Relaxed structures from a DFT study of gaseous Sn(OMe); name: methoxotin

They can include metastable forms and fragments. An ion may have rearranged or come apart. Learned potentials proposed many of the starting structures.

The neutral form of Sn(OMe) (1 C, 3 H, 1 O and 1 Sn atoms, doublet), relaxed in ωB97X-D3(BJ):
6
pbc="F F F"
Sn -2.105 -0.478 -1.234
C 0.444 0.082 0.289
O -0.361 0.349 -0.839
H 0.62 1.007 0.848
H 1.415 -0.311 -0.033
H -0.014 -0.649 0.969

The cation of Sn(OMe) (1 C, 3 H, 1 O and 1 Sn atoms, charge +1, singlet), relaxed in ωB97X-D3(BJ):
6
pbc="F F F"
Sn -2.089 -0.177 -1.663
C 0.479 0.04 0.381
O -0.638 -0.051 -0.513
H 0.537 1.06 0.761
H 1.385 -0.211 -0.168
H 0.326 -0.661 1.201

The anion of Sn(OMe) (1 C, 3 H, 1 O and 1 Sn atoms, charge -1, triplet), relaxed in ωB97X-D3(BJ):
6
pbc="F F F"
Sn -2.28 -0.111 -0.999
C 0.465 0.025 0.228
O -0.2 -0.101 -0.983
H 0.222 0.966 0.756
H 1.557 0.018 0.067
H 0.236 -0.797 0.932
